Relaxed structures from a DFT study of F on O's site in amorphous In-Ga-Zn oxide (In:Ga:Zn = 1:4:1)

They can include metastable forms and reference structures, such as a clean host or a free molecule. Learned potentials proposed many of the starting structures, and made any amorphous part.

A periodic cell (FGa48In12O101Zn12, charge +1), relaxed in r2SCAN:
174
Lattice="12.8 0 0 0 12.8 0 0 0 12.8" pbc="T T T"
O 8.536 12.755 0.014
O 7.436 4.602 0.217
O 5.449 0.06 0.319
Zn 11.93 5.663 0.322
O 2.681 5.958 0.339
O 8.457 9.869 0.337
O 11.061 10.755 0.269
O 4.889 3.879 0.444
O 12.748 3.868 0.429
O 11.727 1.248 0.555
Ga 5.331 1.949 0.583
O 9.553 2.986 0.592
Ga 1.682 10.698 0.558
In 6.998 11.395 0.627
Zn 1.67 7.634 0.81
Ga 2.634 0.812 1.168
Zn 8.715 1.364 1.248
Zn 1.465 4.628 1.302
O 10.308 5.582 1.285
Ga 4.306 8.825 1.292
O 10.828 8.376 1.354
O 7.892 6.876 1.52
O 2.544 9.198 1.588
Ga 9.827 10.006 1.599
O 2.835 11.87 1.617
O 6.812 2.152 1.728
O 5.685 9.992 1.739
In 4.245 5.386 1.753
O 0.385 6.477 1.764
O 4.076 1.639 2.043
Ga 7.056 4.055 1.977
O 4.968 7.274 1.994
O 1.46 1.922 2.061
Ga 10.046 3.967 2.067
Ga 9.605 7.167 2.118
Ga 12.454 1.764 2.158
O 0.453 11.088 2.317
Zn 6.748 7.982 2.549
O 7.183 11.964 2.689
O 2.64 4.439 2.871
O 8.797 8.884 2.922
O 10.077 11.296 2.935
O 11.447 3.142 3.031
O 9.325 1.223 3.095
O 8.53 4.105 3.107
O 5.689 4.6 3.097
Ga 2.015 11.498 3.23
In 5.675 0.885 3.255
Ga 12.413 7.072 3.305
Ga 11.838 11.462 3.426
O 12.119 0.591 3.577
Ga 6.038 10.608 3.558
O 10.606 6.704 3.718
In 2.7 2.388 3.872
O 0.229 8.634 4.002
Ga 8.532 12.453 3.95
O 6.186 8.881 4.177
O 4.994 11.954 4.24
Zn 12.512 4.081 4.31
O 2.776 10.296 4.332
O 2.175 0.195 4.426
Ga 10.66 1.339 4.387
Zn 8.241 2.801 4.489
Zn 2.443 5.625 4.451
O 7.247 1.099 4.626
O 4.687 2.344 4.649
O 0.443 5.874 4.565
O 3.231 7.373 4.571
Ga 2.007 8.703 4.678
Ga 8.886 9.425 4.652
Ga 5.242 4.249 4.89
O 1.064 2.942 5.045
O 7.76 10.909 5.05
O 12.64 11.199 5.087
O 10.555 9.778 5.294
O 9.843 12.715 5.374
Ga 9.973 6.734 5.465
O 5.926 5.947 5.623
In 5.043 7.864 5.606
O 9.932 2.471 5.683
O 3.533 4.556 5.702
O 8.53 7.851 5.662
Ga 12.284 9.294 5.725
Ga 0.83 12.657 5.707
O 6.817 3.55 5.803
In 3.681 11.577 5.849
O 9.18 5.173 6.081
In 6.053 1.569 6.343
O 11.907 4.339 6.317
Ga 12.726 6.04 6.425
O 11.455 7.36 6.391
O 1.186 8.724 6.369
Ga 7.366 5.219 6.483
O 4.475 9.775 6.484
O 12.671 1 6.715
Zn 10.532 11.236 6.709
Ga 0.289 2.786 6.79
Ga 7.569 11.279 6.936
O 1.871 11.719 6.927
O 4.449 0.379 6.993
Ga 9.299 1.026 6.996
O 7.599 0.275 7.141
Ga 10.14 3.809 7.1
O 1.52 6.089 7.278
Ga 2.854 4.769 7.403
Ga 8.104 8.42 7.412
O 6.334 8.094 7.485
O 8.883 10.096 7.473
F 3.602 7.565 7.573
O 12.02 10.124 7.627
O 1.682 3.353 7.884
O 8.819 2.607 7.969
Ga 1.751 7.885 7.96
O 10.316 12.698 8.023
Ga 5.178 9.422 8.109
Ga 0.932 10.823 8.212
O 11.645 2.708 8.285
O 7.358 5.436 8.331
O 6.347 10.893 8.293
O 5.829 2.238 8.418
O 10.28 5.011 8.607
O 9.215 7.582 8.6
Ga 4.436 0.973 8.715
In 11.005 8.645 8.746
O 12.742 7.529 8.835
O 3.845 4.999 8.89
O 1.94 9.484 8.932
Zn 5.614 5.507 8.978
In 11.895 0.7 9.062
Ga 7.492 2.271 9.269
Ga 8.853 5.925 9.36
O 0.567 12.101 9.467
O 2.946 1.638 9.579
Ga 11.44 4.009 9.581
Ga 1.502 3.163 9.734
O 4.643 8.998 9.764
O 0.294 4.707 9.929
Ga 6.703 11.783 9.901
O 7.741 0.603 10.026
O 4.961 12.575 10.019
Ga 0.429 6.516 10.274
O 2.196 7.079 10.308
O 8.409 11.023 10.412
O 0.321 1.953 10.615
O 7.697 3.472 10.662
O 10.438 9.035 10.736
In 2.734 9.116 10.83
Zn 1.648 12.727 10.925
O 10.882 0.17 10.969
O 5.53 5.609 10.964
O 10.713 3.399 11.129
In 3.454 5.675 11.144
Ga 9.087 12.649 11.064
Ga 3.653 2.32 11.153
O 2.568 3.772 11.16
O 9.037 5.783 11.172
O 7.385 8.181 11.205
Ga 5.728 8.947 11.24
Ga 8.747 9.483 11.338
O 5.441 2.297 11.453
O 5.995 10.797 11.536
Ga 6.159 4.05 11.736
O 12.239 6.882 11.734
O 2.953 11.038 11.696
Ga 4.469 12.071 11.764
Ga 9.05 4.007 11.894
Ga 12.093 2.584 12.083
O 3.02 0.909 12.17
O 4.301 8.408 12.257
In 11.776 8.866 12.33
O 1.043 9.165 12.315
Zn 7.776 6.642 12.434
O 0.734 12.139 12.541
Ga 11.733 12.337 12.528

A periodic cell (FGa48In12O101Zn12, charge +1), relaxed in HSE06:
174
Lattice="12.8 0 0 0 12.8 0 0 0 12.8" pbc="T T T"
O 8.512 12.768 0
O 7.471 4.598 0.209
O 5.434 0.046 0.31
Zn 11.927 5.668 0.334
O 2.707 5.942 0.341
O 8.458 9.903 0.339
O 11.062 10.76 0.271
O 12.758 3.875 0.418
O 11.752 1.252 0.535
O 5 3.894 0.541
Ga 5.324 1.929 0.594
O 9.565 2.977 0.572
Ga 1.641 10.674 0.611
In 6.992 11.408 0.628
Zn 1.677 7.622 0.799
Ga 2.625 0.797 1.16
Zn 8.698 1.373 1.242
Zn 1.471 4.638 1.299
O 10.31 5.583 1.301
O 10.82 8.384 1.341
Ga 4.308 8.834 1.287
O 7.908 6.908 1.497
O 2.547 9.185 1.588
Ga 9.829 10.011 1.6
O 2.814 11.86 1.622
O 6.797 2.125 1.739
O 5.682 10 1.732
In 4.246 5.398 1.776
O 0.389 6.483 1.768
O 4.068 1.617 2.036
Ga 6.997 4.033 1.95
O 4.964 7.282 1.983
Ga 12.449 1.769 2.148
O 1.458 1.904 2.067
Ga 10.018 3.964 2.051
Ga 9.61 7.175 2.116
O 0.459 11.066 2.346
Zn 6.748 7.984 2.536
O 7.171 11.962 2.691
O 2.647 4.441 2.873
O 8.808 8.886 2.926
O 10.086 11.283 2.945
O 11.433 3.141 3.011
O 9.304 1.208 3.09
O 8.493 4.077 3.068
O 5.688 4.625 3.123
Ga 2.019 11.505 3.248
In 5.654 0.882 3.27
Ga 12.422 7.065 3.314
Ga 11.839 11.467 3.44
Ga 6.032 10.608 3.545
O 12.098 0.595 3.558
O 10.612 6.717 3.716
In 2.691 2.385 3.866
O 0.243 8.617 4.023
Ga 8.512 12.455 3.956
O 6.178 8.886 4.165
O 4.986 11.945 4.236
Zn 12.502 4.059 4.308
O 2.77 10.301 4.349
O 2.168 0.196 4.432
Ga 10.637 1.331 4.366
Zn 8.226 2.804 4.478
Zn 2.448 5.625 4.461
O 7.227 1.102 4.623
O 4.67 2.348 4.641
O 0.444 5.855 4.556
O 3.237 7.378 4.599
Ga 8.903 9.438 4.646
Ga 2.015 8.707 4.699
Ga 5.235 4.256 4.9
O 1.068 2.937 5.041
O 7.765 10.909 5.049
O 12.636 11.21 5.101
O 10.565 9.779 5.302
O 9.834 12.718 5.367
Ga 9.977 6.738 5.46
O 5.926 5.954 5.642
In 5.063 7.87 5.599
O 9.929 2.469 5.668
O 3.536 4.565 5.718
O 8.55 7.867 5.661
Ga 12.283 9.286 5.731
Ga 0.849 12.644 5.729
O 6.805 3.552 5.805
In 3.696 11.562 5.858
O 9.178 5.178 6.076
In 6.057 1.572 6.34
O 11.911 4.328 6.307
Ga 12.727 6.024 6.407
O 11.469 7.346 6.372
O 1.184 8.745 6.381
Ga 7.366 5.216 6.484
O 4.482 9.765 6.488
O 12.721 0.997 6.744
Zn 10.541 11.238 6.716
Ga 0.3 2.784 6.788
Ga 7.573 11.29 6.928
O 1.89 11.696 6.935
O 4.465 0.373 6.982
Ga 9.308 1.029 6.988
O 7.609 0.283 7.123
Ga 10.145 3.805 7.088
O 1.51 6.099 7.27
Ga 2.848 4.786 7.41
Ga 8.127 8.434 7.404
O 6.357 8.115 7.475
O 8.88 10.114 7.467
F 3.579 7.578 7.606
O 12.018 10.113 7.644
O 1.672 3.376 7.888
O 8.822 2.608 7.957
Ga 1.733 7.891 7.96
O 10.344 12.72 8.007
Ga 5.197 9.424 8.109
Ga 0.931 10.815 8.215
O 11.64 2.708 8.269
O 7.36 5.445 8.328
O 6.351 10.906 8.284
O 5.84 2.231 8.407
O 10.286 5.001 8.593
O 9.239 7.592 8.588
Ga 4.443 0.975 8.7
O 12.738 7.529 8.849
In 11.019 8.653 8.778
O 3.84 5.012 8.892
Zn 5.619 5.496 9.001
O 1.912 9.473 8.96
In 11.908 0.71 9.065
Ga 7.501 2.266 9.256
Ga 8.869 5.93 9.333
O 2.96 1.656 9.546
O 0.566 12.103 9.459
Ga 11.445 4.001 9.568
Ga 1.494 3.17 9.731
O 4.651 9.016 9.762
O 0.288 4.717 9.928
Ga 6.71 11.79 9.891
O 7.752 0.601 10.008
O 4.974 12.594 10.015
Ga 0.422 6.52 10.287
O 2.187 7.076 10.36
O 8.41 11.028 10.411
O 0.291 1.985 10.588
O 7.679 3.443 10.669
O 10.437 9.046 10.75
In 2.74 9.111 10.836
Zn 1.668 12.599 10.942
O 10.878 0.16 10.964
O 5.504 5.579 10.98
Ga 3.626 2.287 11.138
O 10.713 3.411 11.118
In 3.439 5.653 11.134
O 9.026 5.767 11.141
Ga 9.084 12.651 11.062
O 2.568 3.758 11.16
O 7.387 8.201 11.216
Ga 5.732 8.964 11.235
Ga 8.745 9.5 11.349
O 5.396 2.319 11.496
O 6.004 10.809 11.525
O 12.232 6.893 11.742
O 2.954 11.044 11.661
Ga 4.478 12.061 11.746
Ga 6.165 4.047 11.76
Ga 9.045 3.995 11.875
Ga 12.091 2.601 12.074
O 2.995 0.894 12.163
O 4.306 8.444 12.253
In 11.774 8.872 12.337
O 1.037 9.166 12.328
Zn 7.8 6.639 12.421
Ga 11.728 12.34 12.52
O 0.721 12.103 12.559

A periodic cell (FGa48In12O101Zn12, charge -1), relaxed in r2SCAN:
174
Lattice="12.8 0 0 0 12.8 0 0 0 12.8" pbc="T T T"
O 8.557 0.023 0.003
O 7.457 4.598 0.17
O 5.486 0.124 0.278
O 0.03 3.941 0.271
Zn 11.944 5.71 0.256
O 11.107 10.784 0.275
O 4.896 3.949 0.37
O 8.49 9.907 0.357
Ga 5.353 2.016 0.541
O 2.716 5.978 0.452
Ga 1.723 10.767 0.475
O 11.73 1.271 0.585
O 9.558 2.985 0.602
In 7.031 11.443 0.589
Ga 2.642 0.851 1.143
O 10.28 5.588 1.17
Zn 8.75 1.371 1.303
Zn 1.447 4.601 1.33
O 10.826 8.372 1.28
Ga 4.35 8.837 1.267
O 7.905 6.921 1.398
Zn 1.863 7.513 1.518
O 2.592 9.297 1.487
Ga 9.876 10.008 1.618
O 2.897 11.91 1.588
O 6.829 2.182 1.701
O 5.756 9.983 1.725
In 4.263 5.389 1.802
O 0.268 6.408 1.781
Ga 7.105 4.069 1.939
O 4.093 1.694 1.995
Ga 10.091 4.005 2.041
O 1.448 1.874 2.095
Ga 9.612 7.162 2.056
O 4.979 7.325 2.131
Ga 12.439 1.745 2.214
Zn 6.851 8.153 2.348
O 0.525 11.127 2.324
O 7.182 12.069 2.612
O 2.642 4.348 2.847
O 11.561 3.253 2.891
O 8.898 8.854 2.92
O 10.127 11.325 2.926
O 9.375 1.199 3.144
O 8.563 4.116 3.072
O 5.721 4.57 3.064
In 5.677 0.915 3.204
Ga 2.121 11.487 3.201
Ga 12.346 6.986 3.365
Ga 11.885 11.44 3.404
O 2.379 7.272 3.495
O 12.121 0.585 3.646
Ga 6.136 10.669 3.558
O 10.516 6.598 3.689
In 2.669 2.393 3.888
O 12.745 8.68 3.944
Ga 8.499 12.475 3.969
O 6.491 8.918 4.116
O 4.931 11.951 4.12
Zn 2.304 5.583 4.397
O 2.748 10.223 4.36
O 2.188 0.131 4.471
Ga 10.661 1.244 4.517
Zn 8.32 2.811 4.49
Zn 12.319 4.007 4.471
Ga 1.807 8.666 4.505
O 7.243 1.112 4.612
O 4.669 2.332 4.633
O 0.289 5.805 4.648
Ga 8.626 9.323 4.688
Ga 5.265 4.238 4.866
O 7.687 10.989 4.912
In 4.901 7.696 4.976
O 1.003 2.889 5.055
O 12.547 11.159 5.116
O 10.153 2.721 5.427
Ga 9.906 6.675 5.45
O 10.341 9.731 5.364
O 9.722 12.776 5.529
O 3.5 4.58 5.595
O 5.98 5.872 5.601
O 8.415 7.713 5.718
Ga 12.105 9.27 5.697
Ga 0.828 12.547 5.731
O 6.837 3.478 5.772
In 3.706 11.545 5.819
O 9.194 5.099 6.109
O 1.066 8.653 6.242
In 6.01 1.554 6.306
O 11.373 7.334 6.382
O 5.232 10.209 6.444
O 11.996 4.331 6.518
Ga 7.377 5.133 6.502
Ga 12.719 6.07 6.543
O 12.758 0.929 6.797
Ga 0.361 2.744 6.831
Zn 10.212 11.007 6.844
Ga 6.958 11.044 6.851
O 1.871 11.545 6.921
O 4.356 0.404 6.969
Ga 10.162 3.687 7.059
O 1.668 6.175 7.134
O 7.302 0.034 7.163
Ga 9.028 0.68 7.187
O 8.466 10.006 7.271
Ga 2.956 4.819 7.359
F 3.551 8.198 7.452
Ga 7.986 8.263 7.488
O 11.924 10.026 7.656
O 8.775 2.42 7.818
O 1.766 3.397 7.876
O 6.274 7.821 7.931
Ga 1.695 7.935 7.863
Ga 5.111 9.275 8.104
O 10.209 12.482 8.15
Ga 0.827 10.787 8.231
O 11.636 2.596 8.309
O 7.351 5.285 8.345
O 5.816 2.224 8.381
O 10.219 4.841 8.608
O 9.217 7.489 8.609
O 6.319 10.649 8.628
Ga 4.438 0.963 8.701
O 12.727 7.266 8.682
O 3.976 5.246 8.758
Zn 5.638 6.13 8.843
In 11.04 8.461 8.784
In 11.851 0.619 9.01
O 1.693 9.395 9.01
Ga 7.458 2.307 9.244
Ga 8.824 5.803 9.336
O 0.556 12.097 9.465
O 2.952 1.633 9.584
Ga 11.439 3.928 9.574
Ga 1.543 3.188 9.725
O 4.498 8.941 9.794
O 0.287 4.651 9.887
Ga 6.742 11.797 9.946
O 7.803 0.633 9.972
O 5.015 12.656 10.045
Ga 0.475 6.447 10.254
O 2.198 7.046 10.37
O 8.455 11.08 10.487
O 0.403 1.949 10.632
O 7.761 3.502 10.607
O 10.453 9.048 10.719
Zn 1.624 0.092 10.887
O 5.615 5.738 10.931
In 2.657 9.099 10.884
O 10.934 0.212 10.981
O 2.687 3.872 11.046
Ga 3.713 2.382 11.116
O 10.729 3.348 11.137
O 9.07 5.774 11.147
Ga 9.134 12.711 11.069
O 7.382 8.251 11.173
Ga 5.701 8.988 11.178
In 3.558 5.788 11.261
O 5.503 2.364 11.397
Ga 8.772 9.508 11.352
Ga 6.193 4.128 11.644
O 12.181 6.896 11.607
O 5.981 10.815 11.566
O 2.984 11.073 11.673
Ga 4.477 12.116 11.758
Ga 9.085 4.014 11.908
Ga 12.139 2.573 12.084
O 3.066 0.995 12.158
O 0.991 9.383 12.191
Zn 7.761 6.66 12.323
O 4.355 8.347 12.267
In 11.823 8.873 12.311
Ga 11.783 12.363 12.547
O 0.8 12.294 12.564

A periodic cell (FGa48In12O101Zn12, charge -1), relaxed in HSE06:
174
Lattice="12.8 0 0 0 12.8 0 0 0 12.8" pbc="T T T"
O 7.461 4.594 0.17
O 5.471 0.115 0.278
O 0.03 3.947 0.278
Zn 11.938 5.719 0.269
O 11.106 10.792 0.269
O 4.923 3.942 0.402
O 8.492 9.934 0.365
Ga 1.745 10.766 0.449
Ga 5.344 2.003 0.547
O 2.735 5.969 0.453
O 11.752 1.271 0.572
O 9.557 2.984 0.59
In 7.021 11.447 0.597
Ga 2.64 0.845 1.142
O 10.285 5.592 1.195
Ga 4.356 8.838 1.25
Zn 8.729 1.378 1.297
Zn 1.453 4.622 1.322
O 10.823 8.382 1.273
O 7.923 6.935 1.397
Zn 1.874 7.513 1.519
O 2.6 9.297 1.465
Ga 9.877 10.011 1.621
O 2.876 11.91 1.59
O 6.813 2.171 1.706
O 5.753 9.98 1.724
In 4.271 5.383 1.803
O 0.271 6.417 1.783
Ga 7.085 4.054 1.931
O 4.09 1.676 2.001
Ga 10.079 4.001 2.033
O 1.447 1.862 2.1
Ga 9.621 7.173 2.068
O 4.979 7.313 2.081
Ga 12.438 1.74 2.208
O 0.509 11.129 2.335
Zn 6.836 8.125 2.364
O 7.162 12.066 2.615
O 2.653 4.341 2.838
O 11.545 3.238 2.887
O 8.91 8.852 2.927
O 10.129 11.316 2.931
O 9.349 1.186 3.141
O 8.548 4.092 3.054
O 5.721 4.574 3.07
In 5.66 0.902 3.212
Ga 2.101 11.485 3.199
Ga 12.358 6.985 3.37
Ga 11.879 11.444 3.413
O 2.354 7.275 3.487
O 12.099 0.59 3.637
Ga 6.131 10.656 3.555
O 10.529 6.61 3.696
In 2.674 2.389 3.876
O 12.755 8.671 3.96
Ga 8.474 12.473 3.973
O 6.494 8.915 4.117
O 4.931 11.94 4.123
Zn 2.323 5.585 4.379
O 2.731 10.234 4.363
O 2.177 0.127 4.467
Ga 10.636 1.237 4.5
Zn 8.306 2.802 4.486
Zn 12.344 3.979 4.452
Ga 1.819 8.666 4.514
O 7.217 1.108 4.608
O 4.657 2.338 4.631
O 0.299 5.78 4.628
Ga 8.626 9.32 4.687
Ga 5.269 4.244 4.873
O 7.684 10.982 4.907
In 4.893 7.698 5.021
O 1.03 2.883 5.054
O 12.531 11.167 5.126
O 10.128 2.693 5.436
O 10.345 9.706 5.375
Ga 9.915 6.678 5.453
O 9.706 12.772 5.516
O 3.508 4.6 5.601
O 6.002 5.86 5.608
O 8.429 7.714 5.727
Ga 12.11 9.266 5.7
Ga 0.831 12.542 5.733
O 6.831 3.465 5.779
In 3.702 11.544 5.814
O 9.202 5.096 6.104
O 1.068 8.664 6.245
In 5.999 1.551 6.302
O 11.396 7.305 6.376
O 12.001 4.301 6.498
Ga 7.39 5.116 6.502
Ga 12.723 6.039 6.502
O 5.223 10.23 6.465
O 12.772 0.933 6.792
Ga 0.379 2.735 6.827
Zn 10.211 11.002 6.834
Ga 6.955 11.049 6.851
O 1.873 11.544 6.919
O 4.355 0.402 6.965
O 7.301 0.039 7.144
Ga 10.166 3.679 7.051
Ga 9.023 0.683 7.169
O 1.637 6.178 7.153
O 8.458 10.01 7.259
Ga 2.947 4.839 7.354
F 3.537 8.195 7.495
Ga 7.996 8.267 7.49
O 11.924 10.025 7.67
O 8.782 2.413 7.825
O 1.763 3.411 7.879
O 6.287 7.835 7.945
Ga 1.67 7.948 7.867
Ga 5.12 9.282 8.111
O 10.21 12.492 8.124
Ga 0.831 10.796 8.234
O 11.65 2.589 8.317
O 7.37 5.303 8.339
O 5.823 2.207 8.378
O 10.229 4.829 8.598
O 9.244 7.504 8.604
O 6.331 10.656 8.629
Ga 4.44 0.956 8.697
O 3.973 5.26 8.742
O 12.73 7.314 8.728
Zn 5.644 6.12 8.838
In 11.05 8.488 8.821
In 11.833 0.616 8.995
O 1.697 9.41 9.014
Ga 7.461 2.291 9.241
Ga 8.849 5.814 9.317
O 0.549 12.124 9.444
O 2.959 1.637 9.576
Ga 11.447 3.924 9.571
Ga 1.541 3.212 9.724
O 4.506 8.974 9.798
O 0.282 4.669 9.892
Ga 6.749 11.794 9.949
O 7.808 0.622 9.968
O 5.019 12.655 10.042
Ga 0.473 6.464 10.273
O 2.198 7.05 10.404
O 8.463 11.079 10.49
O 0.415 1.974 10.642
O 7.745 3.473 10.615
O 10.453 9.05 10.743
Zn 1.597 0.139 10.879
O 5.591 5.71 10.931
In 2.664 9.104 10.876
O 10.928 0.209 10.974
O 2.701 3.877 11.034
Ga 3.705 2.376 11.11
O 10.736 3.354 11.134
O 9.061 5.753 11.129
Ga 9.131 12.706 11.077
O 7.387 8.263 11.194
Ga 5.709 9.001 11.178
In 3.554 5.789 11.262
O 5.484 2.367 11.417
Ga 8.774 9.519 11.371
O 12.187 6.91 11.628
O 5.995 10.824 11.566
Ga 6.19 4.12 11.657
O 3.004 11.06 11.683
Ga 4.483 12.111 11.748
Ga 9.075 3.997 11.89
Ga 12.143 2.588 12.086
O 3.057 1.004 12.161
O 0.991 9.393 12.173
Zn 7.787 6.658 12.328
O 4.361 8.361 12.253
In 11.832 8.887 12.322
O 0.802 12.282 12.545
Ga 11.789 12.362 12.535
O 8.532 0.03 12.797
